Relaxed crystal structures

ZnGeN2 (Pna21), no spin, relaxed in r2SCAN:
{"group": "Pna2_1", "cell": {"a": 5.447, "b": 6.425, "c": 5.188}, "sites": [["Zn", "4a", 0.0837, 0.1246, 0], ["Ge", "4a", 0.0766, 0.6254, -0.0008], ["N", "4a", 0.0661, 0.6101, 0.6405], ["N", "4a", 0.0979, 0.1403, 0.607]]}
